Relaxed structures from a DFT study of Si substituting for Al at the coincidence interface of RuAl(110) with Ti-terminated TiN(111)

They can include metastable forms and reference structures, such as a clean host or a free molecule. Learned potentials proposed many of the starting structures, and made any amorphous part.

A periodic cell (Al77N63Ru78SiTi84), relaxed in r2SCAN with the first 68 atoms held:
303
Lattice="-2.9827 8.4365 0 -17.8964 -4.2182 0 0.049 0.2962 22.4024" pbc="T T T"
N -12.57 -0.913 18.349
N -15.535 -0.338 18.343
N -14.607 4.693 18.337
N -14.542 -3.151 18.364
N -17.485 -2.55 18.403
N -9.612 -1.518 18.416
N -18.515 0.248 18.357
N -7.617 0.705 18.439
N -10.617 1.309 18.4
N -13.598 1.882 18.378
N -16.556 2.457 18.387
N -19.497 3.048 18.406
N -8.658 3.514 18.415
N -11.647 4.104 18.364
N -3.623 5.074 18.389
N -6.622 5.694 18.447
N -4.571 7.875 18.431
N -4.587 0.071 18.464
N -2.596 2.283 18.455
N -5.631 2.909 18.454
N -9.627 6.313 18.472
Ti -12.896 -2.577 19.523
Ti -15.791 -1.997 19.533
Ti -11.995 2.434 19.497
Ti -0.883 2.808 19.515
Ti -14.958 3.036 19.514
Ti -12.997 5.222 19.54
Ti -4.922 6.165 19.546
Ti -7.98 -0.923 19.558
Ti -10.929 -0.317 19.562
Ti -13.887 0.222 19.587
Ti -2.849 0.608 19.623
Ti -16.855 0.752 19.596
Ti -5.904 1.201 19.615
Ti -8.972 1.828 19.593
Ti -3.946 3.429 19.582
Ti -17.883 3.623 19.553
Ti -7.011 4.033 19.61
Ti -10.038 4.619 19.611
Ti -1.94 5.539 19.564
Ti -7.95 6.827 19.589
Ti -2.895 8.449 19.572
Ru -15.34 4.634 21.64
Ru -18.453 4.808 21.649
Ru -12.335 0.42 21.672
Ru -9.36 0.365 21.673
Ru -15.378 0.53 21.69
Ru -18.414 0.641 21.697
Ru -0.652 0.641 21.748
Ru -12.19 4.625 21.726
Ru -3.452 4.836 21.716
Ru -6.486 0.363 21.788
Ru -9.165 4.659 21.817
Ru -6.302 4.822 21.774
Al -10.859 -1.746 21.929
Al -13.932 -1.593 21.899
Al -17.003 -1.483 21.92
Ru -3.638 0.549 21.852
Al -13.752 2.548 21.922
Al -10.732 2.527 21.921
Al -16.845 2.63 21.941
Al -7.798 2.546 21.99
Al -4.996 2.647 22.024
Al -2.088 2.718 21.974
Al -19.919 2.755 21.967
Al -10.791 6.669 22.092
Al -4.99 6.977 22.1
Al -7.888 6.814 22.215
Al -16.953 -3.95 1.534
Ru -15.446 -1.877 1.534
Ru -12.424 -1.934 1.527
Al -16.933 0.248 1.51
Al -13.909 0.189 1.494
Al -10.909 0.158 1.512
Ru -15.398 2.31 1.542
Al -16.917 4.437 1.49
Al -13.889 4.382 1.506
Al -2.03 4.486 1.544
Ru -9.429 -1.96 1.603
Ru -18.443 -1.838 1.587
Al -7.957 0.176 1.603
Al -2.044 0.271 1.624
Ru -12.385 2.273 1.556
Ru -9.415 2.28 1.6
Ru -6.463 2.313 1.645
Ru -18.425 2.364 1.561
Ru -3.51 2.358 1.633
Al -10.885 4.367 1.6
Al -4.967 4.455 1.622
Ru -3.508 6.602 1.639
Al -5.016 0.221 1.677
Al -7.902 4.407 1.664
Ru -9.441 6.495 1.736
Ru -6.46 6.569 1.74
Al -13.923 -1.9 3.647
Ru -18.417 0.228 3.648
Ru -15.42 0.212 3.613
Ru -12.421 0.198 3.62
Ru -18.402 4.442 3.634
Ru -15.413 4.421 3.621
Al -16.919 -1.886 3.679
Al -10.936 -1.911 3.684
Ru -9.443 0.196 3.677
Ru -6.476 0.207 3.747
Ru -0.508 0.235 3.695
Al -19.891 2.34 3.725
Al -16.916 2.326 3.661
Al -13.917 2.31 3.661
Al -10.925 2.308 3.706
Al -2.008 2.335 3.742
Ru -12.429 4.408 3.666
Ru -9.441 4.417 3.734
Ru -3.486 4.449 3.71
Ru -3.492 0.227 3.754
Al -7.953 2.316 3.762
Al -4.979 2.329 3.779
Ru -6.455 4.436 3.753
Al -10.956 6.527 3.782
Al -7.956 6.541 3.838
Al -4.963 6.555 3.81
Al -16.914 0.201 5.712
Al -13.928 0.214 5.696
Al -10.936 0.228 5.739
Al -16.904 4.428 5.736
Ru -18.391 -1.915 5.821
Ru -15.41 -1.905 5.761
Ru -12.422 -1.886 5.769
Ru -9.462 -1.88 5.843
Al -7.963 0.228 5.827
Al -1.981 0.206 5.836
Ru -18.395 2.306 5.809
Ru -15.432 2.316 5.764
Ru -12.441 2.334 5.779
Ru -9.456 2.345 5.846
Al -19.872 4.421 5.775
Al -13.932 4.436 5.752
Al -10.962 4.445 5.808
Al -1.991 4.416 5.79
Al -4.979 0.218 5.869
Ru -6.471 2.333 5.893
Ru -3.481 2.313 5.881
Al -7.968 4.444 5.854
Al -4.967 4.43 5.853
Ru -6.462 6.543 5.907
Ru -3.465 6.529 5.869
Ru -9.465 6.555 5.899
Al -13.885 -1.915 7.816
Ru -15.404 0.186 7.829
Ru -12.461 0.261 7.828
Al -13.981 2.357 7.831
Al -16.853 -1.949 7.891
Al -10.948 -1.858 7.918
Ru -18.374 0.153 7.873
Ru -0.456 0.158 7.928
Ru -9.472 0.277 7.904
Al -16.914 2.299 7.898
Al -11.001 2.384 7.912
Ru -18.369 4.403 7.889
Ru -15.421 4.44 7.876
Ru -12.474 4.469 7.92
Ru -3.455 0.195 7.98
Ru -6.479 0.25 7.986
Al -19.85 2.271 7.972
Al -4.967 2.317 8.025
Al -1.947 2.267 7.979
Al -7.995 2.373 8.007
Ru -6.486 4.444 7.97
Ru -3.458 4.391 7.953
Ru -9.502 4.479 7.957
Al -4.948 6.507 8.007
Al -10.979 6.593 8.005
Al -7.977 6.565 8.021
Si -13.941 0.236 9.673
Al -16.884 0.071 9.831
Al -11 0.377 9.83
Al -19.74 4.341 9.944
Al -1.915 4.298 9.947
Al -16.834 4.41 9.902
Al -14.039 4.496 9.934
Al -1.85 0.093 9.996
Al -4.921 0.205 10.017
Al -7.997 0.356 9.983
Al -4.991 4.42 9.972
Al -11.112 4.51 9.995
Al -8.083 4.503 9.989
Ru -15.19 -1.877 10.054
Ru -12.39 -1.699 10.13
Ru -15.511 2.173 10.144
Ru -12.691 2.329 10.086
Ru -18.201 -2.035 10.167
Ru -9.497 -1.766 10.241
Ru -18.376 2.227 10.2
Ru -9.646 2.431 10.187
Ru -3.418 6.407 10.219
Ru -6.458 6.519 10.224
Ru -9.504 6.628 10.243
Ru -3.381 2.243 10.266
Ru -6.497 2.415 10.273
Ti -12.944 -2.586 12.304
Ti -16.007 -1.989 12.286
Ti -13.893 0.229 12.256
Ti -11.799 2.435 12.297
Ti -1.045 2.825 12.344
Ti -14.828 3.025 12.311
Ti -17.892 3.627 12.335
Ti -12.865 5.227 12.324
Ti -4.982 6.303 12.319
Ti -7.95 6.833 12.328
Ti -7.925 -1.065 12.353
Ti -10.875 -0.457 12.359
Ti -3.063 0.615 12.382
Ti -16.916 0.892 12.372
Ti -5.958 1.195 12.391
Ti -8.84 1.831 12.376
Ti -3.953 3.431 12.361
Ti -6.879 4.019 12.4
Ti -9.844 4.622 12.416
Ti -2.001 5.735 12.351
Ti -3.058 8.465 12.4
N -14.266 -1.449 13.439
N -12.216 0.741 13.431
N -11.237 -2.086 13.475
N -17.264 -0.82 13.482
N -9.242 0.135 13.498
N -1.369 1.169 13.512
N -15.211 1.358 13.46
N -18.215 1.981 13.527
N -10.191 2.951 13.547
N -13.179 3.538 13.494
N -2.34 4.008 13.509
N -16.207 4.145 13.462
N -5.281 4.597 13.527
N -19.241 4.773 13.459
N -8.239 5.173 13.536
N -11.22 5.746 13.516
N -6.285 -0.47 13.565
N -4.312 1.769 13.55
N -7.23 2.362 13.576
N -3.322 6.806 13.558
N -6.302 7.392 13.572
Ti -14.587 -3.135 14.64
Ti -13.54 1.856 14.645
Ti -17.562 -2.521 14.685
Ti -9.575 -1.545 14.701
Ti -12.579 -0.928 14.663
Ti -15.568 -0.322 14.659
Ti -18.567 0.3 14.703
Ti -7.615 0.676 14.743
Ti -10.567 1.275 14.69
Ti -2.643 2.297 14.721
Ti -16.535 2.492 14.678
Ti -19.525 3.115 14.707
Ti -11.567 4.09 14.722
Ti -14.567 4.699 14.676
Ti -3.64 5.133 14.716
Ti -6.616 5.71 14.725
Ti -9.577 6.295 14.732
Ti -4.631 7.931 14.748
Ti -4.642 0.084 14.77
Ti -5.607 2.893 14.759
Ti -8.572 3.498 14.764
N -12.906 -2.604 15.905
N -15.882 -2.003 15.919
N -10.923 -0.391 15.932
N -13.902 0.206 15.903
N -16.879 0.806 15.925
N -11.914 2.412 15.93
N -14.893 3.012 15.914
N -17.873 3.626 15.931
N -12.909 5.234 15.936
N -7.934 -0.99 15.98
N -2.971 0.623 15.993
N -5.949 1.224 16.007
N -8.929 1.82 15.977
N -0.976 2.822 15.954
N -3.964 3.43 15.983
N -6.943 4.042 15.999
N -9.926 4.641 15.98
N -1.97 5.637 15.957
N -4.957 6.249 15.988
N -7.935 6.849 16.005
N -2.964 8.452 15.96
Ti -14.213 -1.465 17.141
Ti -13.266 3.557 17.148
Ti -11.241 -2.057 17.17
Ti -17.205 -0.875 17.167
Ti -6.282 -0.45 17.241
Ti -9.281 0.164 17.214
Ti -12.261 0.758 17.179
Ti -1.291 1.14 17.228
Ti -15.221 1.344 17.186
Ti -18.197 1.922 17.198
Ti -7.271 2.355 17.24
Ti -10.272 2.962 17.189
Ti -2.313 3.941 17.208
Ti -16.231 4.162 17.156
Ti -5.304 4.565 17.237
Ti -19.193 4.759 17.193
Ti -11.269 5.78 17.223
Ti -3.27 6.755 17.214
Ti -6.265 7.377 17.246
Ti -4.267 1.754 17.272
Ti -8.296 5.193 17.258

A periodic cell (Al77N63Ru78SiTi84), relaxed in r2SCAN with the first 68 atoms held:
303
Lattice="-2.9827 8.4365 0 -17.8964 -4.2182 0 0.049 0.2962 22.4024" pbc="T T T"
N -12.57 -0.913 18.349
N -15.535 -0.338 18.343
N -14.607 4.693 18.337
N -14.542 -3.151 18.364
N -17.485 -2.55 18.403
N -9.612 -1.518 18.416
N -18.515 0.248 18.357
N -7.617 0.705 18.439
N -10.617 1.309 18.4
N -13.598 1.882 18.378
N -16.556 2.457 18.387
N -19.497 3.048 18.406
N -8.658 3.514 18.415
N -11.647 4.104 18.364
N -3.623 5.074 18.389
N -6.622 5.694 18.447
N -4.571 7.875 18.431
N -4.587 0.071 18.464
N -2.596 2.283 18.455
N -5.631 2.909 18.454
N -9.627 6.313 18.472
Ti -12.896 -2.577 19.523
Ti -15.791 -1.997 19.533
Ti -11.995 2.434 19.497
Ti -0.883 2.808 19.515
Ti -14.958 3.036 19.514
Ti -12.997 5.222 19.54
Ti -4.922 6.165 19.546
Ti -7.98 -0.923 19.558
Ti -10.929 -0.317 19.562
Ti -13.887 0.222 19.587
Ti -2.849 0.608 19.623
Ti -16.855 0.752 19.596
Ti -5.904 1.201 19.615
Ti -8.972 1.828 19.593
Ti -3.946 3.429 19.582
Ti -17.883 3.623 19.553
Ti -7.011 4.033 19.61
Ti -10.038 4.619 19.611
Ti -1.94 5.539 19.564
Ti -7.95 6.827 19.589
Ti -2.895 8.449 19.572
Ru -15.34 4.634 21.64
Ru -18.453 4.808 21.649
Ru -12.335 0.42 21.672
Ru -9.36 0.365 21.673
Ru -15.378 0.53 21.69
Ru -18.414 0.641 21.697
Ru -0.652 0.641 21.748
Ru -12.19 4.625 21.726
Ru -3.452 4.836 21.716
Ru -6.486 0.363 21.788
Ru -9.165 4.659 21.817
Ru -6.302 4.822 21.774
Al -10.859 -1.746 21.929
Al -13.932 -1.593 21.899
Al -17.003 -1.483 21.92
Ru -3.638 0.549 21.852
Al -13.752 2.548 21.922
Al -10.732 2.527 21.921
Al -16.845 2.63 21.941
Al -7.798 2.546 21.99
Al -4.996 2.647 22.024
Al -2.088 2.718 21.974
Al -19.919 2.755 21.967
Al -10.791 6.669 22.092
Al -4.99 6.977 22.1
Al -7.888 6.814 22.215
Al -16.954 -3.961 1.535
Ru -15.447 -1.889 1.534
Ru -12.424 -1.946 1.526
Al -10.907 0.146 1.509
Al -16.936 0.237 1.507
Al -13.908 0.179 1.493
Ru -15.399 2.298 1.541
Al -16.917 4.426 1.489
Al -13.889 4.371 1.504
Al -2.032 4.475 1.544
Ru -9.429 -1.974 1.602
Ru -18.444 -1.85 1.588
Al -7.958 0.164 1.603
Al -2.045 0.26 1.625
Ru -12.384 2.261 1.555
Ru -9.414 2.267 1.599
Ru -6.462 2.301 1.645
Ru -3.51 2.345 1.634
Ru -18.426 2.352 1.562
Al -10.884 4.355 1.598
Al -4.967 4.443 1.624
Ru -3.509 6.59 1.639
Al -5.016 0.209 1.678
Al -7.902 4.395 1.664
Ru -9.44 6.482 1.734
Ru -6.46 6.556 1.74
Al -13.925 -1.923 3.643
Ru -18.42 0.206 3.647
Ru -15.424 0.189 3.608
Ru -12.418 0.175 3.616
Ru -18.404 4.42 3.634
Ru -15.414 4.399 3.619
Al -16.921 -1.91 3.68
Al -10.936 -1.935 3.682
Ru -9.444 0.173 3.676
Ru -6.475 0.184 3.747
Ru -0.51 0.213 3.696
Al -19.894 2.317 3.725
Al -16.916 2.303 3.663
Al -13.918 2.287 3.657
Al -10.925 2.285 3.705
Al -2.01 2.313 3.744
Ru -12.429 4.385 3.664
Ru -9.441 4.393 3.733
Ru -3.487 4.428 3.713
Ru -3.493 0.205 3.755
Al -7.952 2.293 3.76
Al -4.98 2.308 3.781
Ru -6.456 4.414 3.755
Al -10.952 6.503 3.778
Al -7.957 6.517 3.838
Al -4.965 6.531 3.812
Al -16.922 0.17 5.706
Al -13.927 0.181 5.677
Al -10.932 0.195 5.744
Al -16.905 4.393 5.734
Al -13.931 4.405 5.749
Ru -18.394 -1.947 5.824
Ru -15.41 -1.941 5.76
Ru -12.428 -1.921 5.761
Ru -9.456 -1.911 5.835
Al -7.966 0.195 5.826
Al -1.984 0.175 5.839
Ru -18.398 2.275 5.807
Ru -15.429 2.286 5.764
Ru -12.448 2.299 5.776
Ru -9.453 2.307 5.843
Al -19.876 4.389 5.775
Al -10.959 4.41 5.806
Al -1.991 4.385 5.797
Al -4.978 0.187 5.869
Ru -6.473 2.301 5.894
Ru -3.482 2.283 5.883
Al -7.972 4.411 5.857
Al -4.972 4.399 5.856
Ru -9.465 6.521 5.901
Ru -6.464 6.512 5.91
Ru -3.467 6.497 5.871
Al -13.884 -1.945 7.832
Ru -15.424 0.142 7.774
Ru -12.431 0.21 7.815
Al -16.856 -1.996 7.896
Al -10.942 -1.922 7.879
Ru -18.374 0.113 7.883
Ru -0.459 0.119 7.93
Ru -9.483 0.229 7.944
Al -16.914 2.256 7.896
Al -13.98 2.301 7.854
Al -11.003 2.344 7.88
Ru -18.371 4.355 7.882
Ru -15.419 4.4 7.87
Ru -12.469 4.423 7.915
Ru -6.482 0.211 7.982
Ru -3.461 0.159 7.985
Al -19.852 2.228 7.973
Al -1.951 2.23 7.985
Al -8.003 2.325 8.005
Al -4.974 2.281 8.027
Ru -9.505 4.424 7.968
Ru -6.495 4.405 7.976
Ru -3.463 4.355 7.955
Al -10.972 6.545 7.999
Al -7.983 6.521 8.025
Al -4.955 6.469 8.009
Al -13.976 0.174 9.708
Si -11.039 0.286 9.745
Al -16.839 0.019 9.831
Al -19.745 4.28 9.944
Al -16.824 4.35 9.894
Al -14.014 4.447 9.922
Al -1.857 0.056 9.998
Al -4.934 0.168 10.02
Al -7.956 0.313 9.988
Al -1.922 4.258 9.951
Al -8.102 4.432 10.001
Al -5.001 4.386 9.974
Al -11.112 4.452 10.001
Ru -15.197 -2.002 10.07
Ru -12.331 -1.754 10.104
Ru -15.517 2.186 10.146
Ru -12.636 2.27 10.091
Ru -18.205 -2.075 10.175
Ru -9.491 -1.763 10.217
Ru -18.374 2.163 10.198
Ru -9.71 2.277 10.177
Ru -3.424 6.37 10.218
Ru -6.469 6.48 10.227
Ru -3.396 2.212 10.269
Ru -6.517 2.382 10.272
Ru -9.506 6.566 10.251
Ti -12.956 -2.569 12.297
Ti -16.006 -1.983 12.293
Ti -10.875 -0.413 12.303
Ti -13.904 0.246 12.327
Ti -11.805 2.459 12.316
Ti -1.038 2.831 12.345
Ti -14.833 3.034 12.306
Ti -17.9 3.638 12.335
Ti -12.875 5.25 12.317
Ti -2 5.74 12.344
Ti -4.982 6.303 12.318
Ti -7.949 6.833 12.332
Ti -7.92 -1.057 12.36
Ti -3.06 0.617 12.38
Ti -16.917 0.904 12.37
Ti -5.947 1.206 12.398
Ti -8.829 1.852 12.364
Ti -3.948 3.437 12.365
Ti -6.875 4.029 12.411
Ti -9.843 4.632 12.414
Ti -3.063 8.471 12.4
N -14.269 -1.44 13.45
N -12.212 0.755 13.43
N -16.262 -3.655 13.461
N -11.24 -2.061 13.457
N -17.267 -0.81 13.485
N -9.241 0.152 13.482
N -1.369 1.174 13.514
N -15.218 1.373 13.473
N -18.216 1.989 13.527
N -10.188 2.962 13.548
N -13.182 3.554 13.492
N -2.335 4.012 13.508
N -16.211 4.16 13.453
N -5.277 4.601 13.531
N -8.238 5.179 13.54
N -11.222 5.756 13.512
N -6.283 -0.463 13.563
N -4.305 1.774 13.555
N -7.224 2.369 13.582
N -3.323 6.812 13.558
N -6.301 7.395 13.573
Ti -14.587 -3.126 14.642
Ti -17.563 -2.514 14.687
Ti -9.583 -1.53 14.689
Ti -12.569 -0.919 14.663
Ti -15.573 -0.315 14.669
Ti -18.568 0.309 14.703
Ti -7.609 0.684 14.742
Ti -10.565 1.281 14.681
Ti -13.545 1.873 14.657
Ti -2.641 2.299 14.724
Ti -16.534 2.503 14.677
Ti -19.525 3.121 14.708
Ti -11.568 4.106 14.725
Ti -14.567 4.712 14.665
Ti -3.637 5.137 14.716
Ti -6.613 5.713 14.729
Ti -9.578 6.302 14.733
Ti -4.632 7.934 14.749
Ti -4.642 0.087 14.771
Ti -5.602 2.898 14.763
Ti -8.571 3.504 14.766
N -12.905 -2.597 15.903
N -15.883 -1.999 15.922
N -10.922 -0.384 15.927
N -13.901 0.212 15.907
N -16.88 0.812 15.928
N -11.912 2.419 15.931
N -14.894 3.023 15.913
N -17.874 3.631 15.931
N -12.911 5.244 15.931
N -7.936 -0.985 15.977
N -2.97 0.626 15.994
N -5.948 1.226 16.008
N -8.929 1.824 15.976
N -0.976 2.826 15.955
N -3.961 3.434 15.984
N -6.943 4.045 16.001
N -9.926 4.645 15.98
N -1.97 5.641 15.958
N -4.956 6.251 15.988
N -7.935 6.851 16.006
N -2.964 8.455 15.96
Ti -14.212 -1.462 17.143
Ti -13.267 3.56 17.148
Ti -11.24 -2.055 17.167
Ti -17.206 -0.874 17.168
Ti -6.282 -0.448 17.242
Ti -9.281 0.166 17.211
Ti -12.26 0.761 17.18
Ti -1.29 1.141 17.229
Ti -15.221 1.348 17.188
Ti -18.197 1.924 17.198
Ti -7.271 2.357 17.24
Ti -10.274 2.964 17.189
Ti -2.312 3.942 17.208
Ti -16.23 4.165 17.154
Ti -5.303 4.566 17.238
Ti -19.193 4.761 17.193
Ti -11.269 5.783 17.223
Ti -3.269 6.756 17.213
Ti -6.265 7.379 17.247
Ti -4.267 1.755 17.271
Ti -8.297 5.195 17.258

A periodic cell (Al77N63Ru78SiTi84), relaxed in r2SCAN with the first 68 atoms held:
303
Lattice="-2.9827 8.4365 0 -17.8964 -4.2182 0 0.049 0.2962 22.4024" pbc="T T T"
N -12.57 -0.913 18.349
N -15.535 -0.338 18.343
N -14.607 4.693 18.337
N -14.542 -3.151 18.364
N -17.485 -2.55 18.403
N -9.612 -1.518 18.416
N -18.515 0.248 18.357
N -7.617 0.705 18.439
N -10.617 1.309 18.4
N -13.598 1.882 18.378
N -16.556 2.457 18.387
N -19.497 3.048 18.406
N -8.658 3.514 18.415
N -11.647 4.104 18.364
N -3.623 5.074 18.389
N -6.622 5.694 18.447
N -4.571 7.875 18.431
N -4.587 0.071 18.464
N -2.596 2.283 18.455
N -5.631 2.909 18.454
N -9.627 6.313 18.472
Ti -12.896 -2.577 19.523
Ti -15.791 -1.997 19.533
Ti -11.995 2.434 19.497
Ti -0.883 2.808 19.515
Ti -14.958 3.036 19.514
Ti -12.997 5.222 19.54
Ti -4.922 6.165 19.546
Ti -7.98 -0.923 19.558
Ti -10.929 -0.317 19.562
Ti -13.887 0.222 19.587
Ti -2.849 0.608 19.623
Ti -16.855 0.752 19.596
Ti -5.904 1.201 19.615
Ti -8.972 1.828 19.593
Ti -3.946 3.429 19.582
Ti -17.883 3.623 19.553
Ti -7.011 4.033 19.61
Ti -10.038 4.619 19.611
Ti -1.94 5.539 19.564
Ti -7.95 6.827 19.589
Ti -2.895 8.449 19.572
Ru -15.34 4.634 21.64
Ru -18.453 4.808 21.649
Ru -12.335 0.42 21.672
Ru -9.36 0.365 21.673
Ru -15.378 0.53 21.69
Ru -18.414 0.641 21.697
Ru -0.652 0.641 21.748
Ru -12.19 4.625 21.726
Ru -3.452 4.836 21.716
Ru -6.486 0.363 21.788
Ru -9.165 4.659 21.817
Ru -6.302 4.822 21.774
Al -10.859 -1.746 21.929
Al -13.932 -1.593 21.899
Al -17.003 -1.483 21.92
Ru -3.638 0.549 21.852
Al -13.752 2.548 21.922
Al -10.732 2.527 21.921
Al -16.845 2.63 21.941
Al -7.798 2.546 21.99
Al -4.996 2.647 22.024
Al -2.088 2.718 21.974
Al -19.919 2.755 21.967
Al -10.791 6.669 22.092
Al -4.99 6.977 22.1
Al -7.888 6.814 22.215
Al -16.954 -3.938 1.533
Ru -15.446 -1.865 1.534
Ru -12.422 -1.921 1.527
Al -13.909 0.2 1.494
Al -10.906 0.169 1.51
Al -16.935 0.259 1.507
Ru -15.398 2.323 1.541
Al -16.917 4.448 1.489
Al -13.888 4.393 1.505
Al -2.03 4.498 1.544
Ru -9.428 -1.948 1.603
Ru -18.443 -1.826 1.586
Al -7.955 0.188 1.603
Al -2.045 0.283 1.624
Ru -12.384 2.285 1.556
Ru -9.414 2.292 1.601
Ru -6.463 2.326 1.646
Ru -18.425 2.377 1.559
Ru -3.511 2.37 1.632
Al -10.884 4.378 1.601
Al -4.967 4.467 1.622
Ru -3.508 6.615 1.638
Al -5.015 0.233 1.678
Al -7.901 4.418 1.664
Ru -9.44 6.508 1.736
Ru -6.46 6.582 1.741
Al -13.921 -1.877 3.644
Ru -15.422 0.236 3.608
Ru -12.417 0.221 3.616
Ru -18.416 0.252 3.647
Ru -15.412 4.444 3.619
Ru -18.403 4.466 3.632
Al -16.919 -1.862 3.679
Al -10.936 -1.888 3.686
Ru -9.44 0.218 3.676
Ru -6.475 0.229 3.749
Ru -0.508 0.26 3.694
Al -13.914 2.333 3.657
Al -10.922 2.331 3.707
Al -19.895 2.364 3.721
Al -16.917 2.35 3.659
Al -2.009 2.359 3.738
Ru -12.428 4.431 3.666
Ru -9.439 4.439 3.736
Ru -3.487 4.473 3.709
Ru -3.492 0.25 3.755
Al -7.951 2.338 3.764
Al -4.978 2.351 3.78
Ru -6.454 4.458 3.753
Al -10.953 6.549 3.782
Al -7.954 6.564 3.839
Al -4.963 6.579 3.81
Al -16.919 0.236 5.717
Al -13.928 0.247 5.678
Al -10.926 0.258 5.735
Al -16.905 4.46 5.734
Ru -18.395 -1.875 5.816
Ru -15.403 -1.868 5.758
Ru -12.425 -1.855 5.771
Ru -9.458 -1.849 5.841
Al -1.978 0.24 5.838
Al -7.964 0.259 5.834
Ru -18.401 2.341 5.802
Ru -15.426 2.352 5.756
Ru -12.44 2.371 5.779
Al -19.876 4.458 5.774
Al -13.931 4.471 5.752
Al -10.958 4.476 5.809
Al -1.99 4.452 5.788
Al -4.975 0.25 5.87
Ru -3.479 2.346 5.881
Ru -9.453 2.376 5.85
Ru -6.469 2.363 5.896
Al -7.964 4.475 5.857
Al -4.966 4.462 5.853
Ru -9.463 6.587 5.9
Ru -6.46 6.575 5.909
Ru -3.466 6.564 5.87
Al -13.888 -1.856 7.842
Ru -15.436 0.24 7.81
Ru -12.441 0.301 7.777
Al -13.981 2.39 7.845
Al -16.853 -1.906 7.856
Al -10.946 -1.817 7.917
Ru -18.366 0.204 7.913
Ru -0.454 0.216 7.939
Ru -9.471 0.315 7.919
Al -16.921 2.366 7.861
Al -10.997 2.427 7.919
Ru -3.454 4.433 7.949
Ru -18.374 4.453 7.887
Ru -15.423 4.483 7.872
Ru -12.471 4.513 7.915
Ru -3.448 0.236 7.982
Ru -6.473 0.287 7.989
Al -19.858 2.324 7.965
Al -1.941 2.318 7.98
Al -7.99 2.409 8.012
Al -4.96 2.356 8.024
Ru -9.496 4.517 7.957
Ru -6.479 4.481 7.973
Al -10.976 6.635 8.006
Al -7.97 6.603 8.021
Al -4.943 6.553 8.009
Si -16.85 0.178 9.736
Al -13.914 0.295 9.706
Al -11.044 0.426 9.833
Al -19.747 4.413 9.949
Al -16.858 4.464 9.895
Al -14.05 4.55 9.931
Al -4.912 0.238 10.018
Al -1.836 0.168 10.002
Al -7.983 0.394 9.992
Al -1.953 4.345 9.957
Al -8.076 4.542 9.99
Al -4.975 4.463 9.974
Al -11.099 4.564 9.991
Ru -18.14 -1.868 10.148
Ru -15.249 -1.811 10.062
Ru -12.38 -1.71 10.131
Ru -15.561 2.232 10.113
Ru -12.679 2.448 10.102
Ru -9.495 -1.714 10.247
Ru -18.387 2.24 10.181
Ru -9.636 2.466 10.193
Ru -3.419 6.476 10.219
Ru -6.448 6.557 10.227
Ru -9.496 6.667 10.24
Ru -3.369 2.273 10.265
Ru -6.477 2.454 10.277
Ti -12.939 -2.598 12.3
Ti -15.997 -2.012 12.308
Ti -7.929 -1.066 12.348
Ti -13.875 0.211 12.326
Ti -16.923 0.839 12.301
Ti -11.798 2.43 12.305
Ti -1.066 2.805 12.336
Ti -14.821 3.006 12.299
Ti -17.881 3.605 12.327
Ti -12.861 5.217 12.323
Ti -4.983 6.302 12.323
Ti -7.953 6.833 12.326
Ti -10.874 -0.47 12.355
Ti -3.073 0.607 12.391
Ti -5.968 1.189 12.39
Ti -8.844 1.826 12.379
Ti -3.962 3.423 12.366
Ti -6.881 4.015 12.395
Ti -9.842 4.617 12.42
Ti -2 5.721 12.361
Ti -3.053 8.453 12.406
N -12.208 0.733 13.442
N -15.22 1.341 13.447
N -11.234 -2.096 13.476
N -14.262 -1.467 13.451
N -17.267 -0.84 13.473
N -9.244 0.129 13.502
N -1.371 1.157 13.513
N -18.206 1.959 13.508
N -13.18 3.532 13.496
N -2.342 3.998 13.51
N -16.2 4.127 13.457
N -5.285 4.594 13.528
N -19.234 4.753 13.463
N -8.24 5.171 13.537
N -11.22 5.742 13.514
N -6.287 -0.473 13.568
N -4.32 1.763 13.551
N -7.234 2.359 13.576
N -10.191 2.947 13.55
N -3.32 6.796 13.56
N -6.305 7.388 13.575
Ti -14.582 -3.149 14.643
Ti -17.565 -2.536 14.686
Ti -9.573 -1.552 14.701
Ti -12.572 -0.94 14.675
Ti -15.572 -0.33 14.66
Ti -18.563 0.286 14.691
Ti -7.617 0.672 14.744
Ti -10.572 1.27 14.692
Ti -13.538 1.854 14.655
Ti -2.645 2.29 14.722
Ti -16.531 2.467 14.659
Ti -19.524 3.104 14.705
Ti -11.566 4.087 14.724
Ti -14.566 4.688 14.674
Ti -3.641 5.127 14.721
Ti -6.617 5.708 14.724
Ti -9.579 6.293 14.732
Ti -4.63 7.925 14.748
Ti -4.642 0.081 14.773
Ti -5.61 2.889 14.758
Ti -8.574 3.495 14.766
N -12.905 -2.613 15.907
N -15.882 -2.011 15.919
N -10.921 -0.395 15.935
N -13.904 0.2 15.906
N -16.879 0.798 15.918
N -11.914 2.409 15.933
N -14.897 3.004 15.91
N -17.87 3.614 15.927
N -12.91 5.23 15.936
N -7.934 -0.993 15.981
N -2.972 0.619 15.994
N -5.951 1.223 16.008
N -8.929 1.818 15.979
N -0.975 2.817 15.953
N -3.965 3.426 15.984
N -6.944 4.04 16
N -9.926 4.639 15.981
N -1.967 5.629 15.955
N -4.957 6.244 15.989
N -7.937 6.846 16.006
N -2.961 8.444 15.96
Ti -14.213 -1.469 17.144
Ti -13.265 3.554 17.148
Ti -11.241 -2.06 17.171
Ti -17.205 -0.878 17.165
Ti -6.282 -0.451 17.24
Ti -9.281 0.163 17.214
Ti -12.261 0.756 17.182
Ti -1.291 1.138 17.227
Ti -15.222 1.342 17.187
Ti -18.196 1.919 17.194
Ti -7.271 2.355 17.242
Ti -10.273 2.961 17.19
Ti -2.312 3.939 17.207
Ti -16.231 4.158 17.154
Ti -5.304 4.563 17.238
Ti -19.193 4.756 17.193
Ti -11.268 5.779 17.224
Ti -3.269 6.753 17.214
Ti -6.265 7.375 17.247
Ti -4.268 1.753 17.273
Ti -8.296 5.192 17.259
